Relaxed surfaces of Y3CaInMgSe8 (Pmc21)

Miller indices refer to the conventional cell with roughly a = 8.2 Å, b = 6.8 Å, c = 14.2 Å. A slab's termination, or an adsorbate's site, needn't be the most stable one. Unless it was free, the lattice is the bulk crystal's, which may come from another functional.

A (111) slab (6 Ca, 6 In, 6 Mg, 48 Se and 18 Y atoms), relaxed in r2SCAN+rVV10 with the first 36 atoms held:
84
Lattice="10.7206 0 0 4.3453 15.0932 0 0 0 30.1488" pbc="T T F"
Mg 4.66 0.932 11.958
Se 6.964 1.84 12.633
Se 13.04 13.1 12.583
Se 5.355 5.647 12.814
Mg 6.061 8.153 12.835
Se 3.756 9.281 12.917
Y 2.719 6.665 13.199
Y 4.872 14.203 13.221
Se 1.636 3.971 13.52
In 10.018 5.1 13.512
Se 10.754 7.614 13.496
Se 9.085 11.474 13.639
Se 3.059 0.243 13.771
In 11.424 12.322 14.383
Se 10.289 0.883 15.205
Se 6.807 8.402 15.278
Se 5.366 12.281 15.269
Se 8.401 4.512 15.383
Ca 7.518 1.72 15.486
Y 5.849 5.763 15.621
Ca 9.578 9.219 15.613
Y 8.002 13.302 15.643
Y 2.082 2.11 15.729
Y 4.294 9.673 15.684
Se 3.317 6.98 15.945
Se 4.836 3.05 15.996
Se 10.688 14.215 16.038
Se 12.26 10.559 16.096
Mg 4.66 14.19 16.891
Se 8.695 11.265 17.516
Se 2.619 0.004 17.566
Se 11.73 3.812 17.747
Mg 12.436 6.317 17.768
Se 10.132 7.445 17.85
Y 9.094 4.829 18.132
Y 11.247 12.368 18.154
Se 2.184 0.315 7.52
Se 9.612 7.534 7.886
Se 8.086 11.204 7.981
Mg 10.24 9.95 8.078
Y 7.074 8.629 8.399
Se 4.317 9.457 8.382
Y 4.607 0.943 8.567
Se 6.097 5.871 8.644
Se 7.176 2.012 8.696
Se 13.53 13.333 8.708
In 4.037 7.142 9.258
In 5.135 14.274 9.294
Se 3.852 2.808 10.4
Se 1.992 6.256 10.416
Se 11.192 10.274 10.384
Se 9.689 14.119 10.366
Y 8.05 0.055 10.547
Y 10.196 7.627 10.623
Ca 3.301 11.158 10.586
Ca 1.095 3.469 10.681
Y 6.506 3.853 10.716
Y 8.595 11.543 10.736
Se 9.228 4.891 11.045
Se 7.676 8.85 11.075
Se 5.94 12.513 11.137
Se 10.67 0.962 11.152
Se 6.39 5.676 18.406
Se 7.924 2.173 18.474
In 5.485 3.167 18.523
Se 4.773 9.886 18.65
Se 13.774 13.545 18.666
In 7.195 10.638 19.535
Ca 5.276 7.508 20.136
Se 10.298 14.263 20.151
Se 2.489 6.619 20.279
Ca 3.012 0.047 20.361
Y 1.478 3.859 20.446
Se 11.862 10.459 20.354
Y 8.704 0.359 20.538
Y 10.534 7.77 20.465
Se 4.111 2.763 20.609
Y 3.814 11.78 20.601
Se 9.749 5.154 20.888
Se 7.863 8.625 20.997
Se 0.486 1.356 21.081
Se 6.432 12.477 21.171
Mg 11.236 12.529 21.657
Se 13.368 13.442 22.528

A (110) slab (4 Ca, 4 In, 4 Mg, 32 Se and 12 Y atoms), relaxed in r2SCAN+rVV10 with the first 22 atoms held:
56
Lattice="10.7206 0 0 0 14.1457 0 0 0 28.1548" pbc="T T F"
Se 3.914 2.396 12.723
Ca 1.142 3.278 12.694
Se 9.181 4.703 12.708
Y 6.427 3.729 12.785
Se 9.085 11.776 12.825
Se 3.756 9.469 12.913
Mg 6.061 8.383 13.229
In 0.703 12.831 13.226
Se 0.033 8.109 14.037
Y 8.002 0.043 14.065
Se 10.688 1.036 14.118
Se 5.355 6.028 14.084
Y 2.719 7.116 14.09
Se 5.366 13.101 14.071
Mg 4.66 1.31 14.926
In 10.018 5.758 14.929
Se 6.964 2.396 15.242
Se 1.636 4.703 15.33
Se 6.807 9.469 15.432
Y 4.294 10.801 15.369
Se 1.54 11.776 15.447
Ca 9.578 10.351 15.461
Se 8.035 9.681 7.661
Mg 10.17 8.526 8.202
Se 4.29 8.257 8.632
Se 9.578 6.171 8.789
Y 7.03 7.343 8.863
Se 5.823 11.977 10.037
Se 6.035 4.896 10.092
In 3.986 6.327 10.177
Se 0.391 9.669 10.203
Y 8.321 10.859 10.203
Ca 3.291 10.559 10.337
Se 2.224 13.14 11.189
Se 7.63 8.425 11.32
Y 10.177 7.17 11.363
Se 7.37 1.295 11.641
Se 1.964 5.809 11.56
Y 4.91 14.1 11.557
Se 3.351 8.367 16.513
Y 5.811 7.027 16.598
Se 8.757 12.882 16.595
Y 0.543 0.097 16.792
Se 3.09 1.352 16.835
Se 8.496 6.067 16.966
Ca 7.43 3.487 17.818
Se 10.33 2.596 17.952
Y 2.399 3.786 17.951
In 6.735 13.4 17.977
Se 4.898 4.904 18.118
Se 4.686 11.968 18.063
Y 3.691 0.271 19.292
Se 1.143 13.244 19.366
Se 6.43 1.184 19.523
Mg 0.551 1.453 19.953
Se 2.685 2.608 20.493

A (111) slab (6 Ca, 6 In, 6 Mg, 48 Se and 18 Y atoms), relaxed in r2SCAN+rVV10 with the first 35 atoms held:
84
Lattice="10.7206 0 0 4.3453 15.0932 0 0 0 29.9174" pbc="T T F"
Se 11.31 3.675 12.402
Se 6.665 14.936 12.352
Se 9.7 7.483 12.583
Mg 10.406 9.988 12.603
Se 8.102 11.116 12.686
Y 4.872 0.945 12.989
Y 7.064 8.5 12.968
Se 5.981 5.807 13.289
In 3.642 6.935 13.281
Se 4.378 9.449 13.265
Se 13.43 13.309 13.408
Se 7.404 2.078 13.54
In 5.048 14.158 14.151
Se 3.914 2.718 14.974
Se 11.152 10.238 15.047
Se 9.711 14.116 15.038
Se 2.026 6.347 15.151
Ca 1.142 3.555 15.254
Y 8.002 0.044 15.411
Y 10.194 7.599 15.39
Ca 3.203 11.054 15.381
Y 6.427 3.945 15.497
Y 8.639 11.508 15.452
Se 7.662 8.816 15.714
Se 10.688 0.957 15.807
Se 9.181 4.885 15.765
Se 5.885 12.395 15.865
Mg 4.66 0.932 16.66
Se 6.964 1.84 17.334
Se 13.04 13.1 17.284
Se 5.355 5.647 17.516
Mg 6.061 8.153 17.536
Se 3.756 9.281 17.619
Y 2.719 6.665 17.901
Y 4.872 14.203 17.922
Se 3.247 9.401 7.634
Se 12.429 13.068 7.757
Mg 3.871 11.819 7.877
Se 8.672 11.284 8.131
Y 11.426 10.46 8.165
Se 11.318 3.707 8.436
Se 10.438 7.696 8.422
Se 3.082 0.176 8.476
Y 8.863 2.538 8.519
In 5.58 1.154 8.978
In 8.386 8.986 9.043
Se 8.124 4.519 10.169
Se 6.343 8.065 10.178
Se 4.834 12.114 10.167
Se 9.767 0.793 10.318
Y 1.794 1.833 10.274
Ca 7.717 13.061 10.327
Y 3.844 9.473 10.383
Ca 5.377 5.313 10.538
Y 10.792 5.646 10.475
Y 12.886 13.352 10.56
Se 2.8 6.738 10.818
Se 12.03 10.64 10.833
Se 4.311 2.813 10.958
Se 10.315 14.307 11.025
Mg 9.073 2.761 11.877
Se 10.761 7.562 18.173
Se 1.573 4.001 18.266
In 9.878 5.046 18.288
Se 9.018 11.751 18.304
Se 3.136 0.077 18.491
In 11.334 12.714 19.12
Se 10.349 1.004 19.924
Ca 9.433 9.373 19.86
Se 6.756 8.423 20.048
Ca 7.444 2.002 20.098
Y 5.766 5.664 20.228
Y 4.262 9.572 20.235
Se 5.395 12.246 20.167
Y 2.413 2.044 20.259
Se 8.454 4.719 20.36
Y 8.25 13.34 20.601
Se 3.323 7.035 20.674
Se 11.904 10.705 20.747
Se 10.743 14.529 20.79
Se 4.854 3.178 20.862
Mg 4.878 14.35 21.449
Se 9.926 11.089 22.071
Se 2.68 0.101 22.332

A (011) slab (4 Ca, 4 In, 4 Mg, 32 Se and 12 Y atoms), relaxed in r2SCAN+rVV10 with the first 18 atoms held:
56
Lattice="8.2673 0 0 0 15.7062 0 0 0 27.6466" pbc="T T F"
Se 4.134 13.286 11.828
Y 4.134 10.483 12.345
Y 4.134 2.603 12.401
In 0 4.706 12.712
Se 0 7.326 12.693
Se 4.134 7.625 12.67
Se 2.156 0.729 13.219
Se 6.112 0.729 13.219
In 0 12.036 13.797
Mg 4.134 14.925 13.849
Se 2.059 10.573 14.401
Se 6.208 10.573 14.401
Se 4.134 3.943 14.916
Mg 4.134 6.545 14.942
Se 0 3.694 15.043
Ca 0 0.766 15.172
Ca 0 8.543 15.33
Se 0 13.651 15.86
In 0 14.72 7.957
Se 2.111 13.451 8.245
Se 6.156 13.451 8.245
Se 0 6.614 8.835
Se 4.134 6.878 8.75
Mg 4.134 9.338 8.972
Ca 0 3.876 9.298
Ca 0 11.618 9.38
Se 0 0.982 9.606
Se 4.134 1.155 9.945
Se 2.144 9.987 10.347
Se 6.123 9.987 10.347
Y 2.059 7.116 10.647
Y 6.209 7.116 10.647
Y 2.194 15.061 10.73
Y 6.073 15.061 10.73
Se 2.077 4.247 11.229
Se 6.191 4.247 11.229
Se 0 13.37 11.636
Se 4.134 13.547 15.981
Se 2.121 6.985 16.494
Se 6.147 6.985 16.494
Y 2.144 4.207 16.942
Y 6.123 4.207 16.942
Y 1.955 11.877 17.008
Y 6.312 11.877 17.008
Se 2.125 1.287 17.343
Se 6.143 1.287 17.343
Se 0 10.148 17.792
Y 4.134 7.432 18.208
Se 4.134 10.229 18.24
Y 4.134 15.048 18.22
In 0 1.847 18.595
Se 0 4.333 18.94
Se 4.134 4.772 18.878
Se 2.129 13.54 19.38
Se 6.138 13.54 19.38
Mg 4.134 12.163 19.839

A (010) slab (4 Ca, 4 In, 4 Mg, 32 Se and 12 Y atoms), relaxed in r2SCAN+rVV10:
56
Lattice="8.2673 0 0 0 14.1457 0 0 0 31.1587" pbc="T T F"
In 0 12.884 8.066
Se 0 1.163 8.799
Se 2.099 11.764 8.833
Se 6.169 11.764 8.833
Se 4.134 1.589 9.104
Y 2.143 0.079 10.413
Y 6.124 0.079 10.413
Ca 0 10.576 10.619
Y 4.134 3.418 11.106
Mg 4.134 8.536 11.136
Se 4.134 6.116 11.828
Se 4.134 12.937 12.042
Se 0 13.082 11.979
Se 0 5.773 12.247
Se 2.123 9.492 12.215
Se 6.144 9.492 12.215
Se 2.143 2.16 12.399
Se 6.125 2.16 12.399
Mg 4.134 0.902 13.508
Y 1.992 7.008 13.673
Y 6.276 7.008 13.673
Ca 0 3.409 13.913
Y 4.134 10.775 13.869
In 0 13.026 14.51
Se 4.134 8.244 15.166
Se 0 8.209 15.352
Se 2.078 4.785 15.565
Se 6.189 4.785 15.565
Se 2.078 11.857 15.594
Se 6.189 11.857 15.594
Se 0 1.136 15.807
Se 4.134 1.171 15.993
In 0 5.953 16.648
Ca 0 10.482 17.246
Y 4.134 3.702 17.289
Y 1.992 14.081 17.486
Y 6.276 14.081 17.486
Mg 4.134 7.975 17.651
Se 2.143 9.233 18.76
Se 6.125 9.233 18.76
Se 2.123 2.419 18.944
Se 6.144 2.419 18.944
Se 0 12.846 18.912
Se 4.134 5.865 19.116
Se 0 6.01 19.18
Se 4.134 13.189 19.33
Mg 4.134 1.464 20.023
Y 4.134 10.491 20.052
Ca 0 3.503 20.54
Y 2.143 7.152 20.746
Y 6.124 7.152 20.746
Se 4.134 8.662 22.054
Se 2.099 4.691 22.326
Se 6.169 4.691 22.326
Se 0 8.235 22.36
In 0 5.811 23.093

A (102) slab (4 Ca, 4 In, 4 Mg, 32 Se and 12 Y atoms), relaxed in r2SCAN+rVV10 with the first 22 atoms held:
56
Lattice="6.8252 0 0 0 21.7599 0 0 0 25.7067" pbc="T T F"
Y 1.737 9.913 10.935
Y 5.088 20.793 10.935
Se 3.536 1.402 11.209
Se 3.289 12.282 11.209
Se 6.773 3.925 11.576
Se 0.052 14.805 11.576
Y 5.104 6.169 12.189
Y 1.721 17.049 12.189
Se 3.421 8.418 12.682
Se 3.404 19.298 12.682
Se 6.75 10.856 13.024
Se 0.076 21.736 13.024
Ca 1.794 2.467 13.28
Ca 5.031 13.347 13.28
Se 3.536 4.678 14.011
Se 3.289 15.558 14.011
Mg 2.313 6.887 14.472
Se 6.623 6.896 14.461
Se 0.202 17.776 14.461
Mg 4.513 17.767 14.472
Y 5.104 9.253 14.828
Y 1.721 20.133 14.828
Se 6.637 4.663 7.647
Se 0.188 15.543 7.647
Ca 5.056 7.081 8.25
Ca 1.77 17.961 8.25
Se 3.342 9.204 8.715
Se 3.484 20.084 8.715
Se 6.535 0.512 8.939
Se 0.29 11.392 8.939
Y 5.329 2.881 9.521
Y 1.496 13.761 9.521
Mg 2.009 0.063 9.686
In 1.082 5.425 9.741
Mg 4.816 10.943 9.686
In 5.743 16.305 9.741
Se 3.613 5.207 9.853
Se 3.213 16.087 9.853
Se 6.795 7.681 10.426
Se 0.03 18.561 10.426
Se 3.339 0.772 15.098
Se 3.486 11.652 15.098
In 5.884 0.897 15.29
In 0.941 11.777 15.29
Se 0.153 3.276 15.571
Se 6.672 14.156 15.571
Y 4.883 5.291 16.289
Y 1.942 16.171 16.289
Se 3.543 7.682 16.571
Se 3.282 18.562 16.571
Se 6.496 10.446 17.09
Se 0.329 21.326 17.09
Y 1.966 1.926 17.17
Y 4.859 12.806 17.17
Se 3.81 3.572 18.103
Se 3.016 14.452 18.103
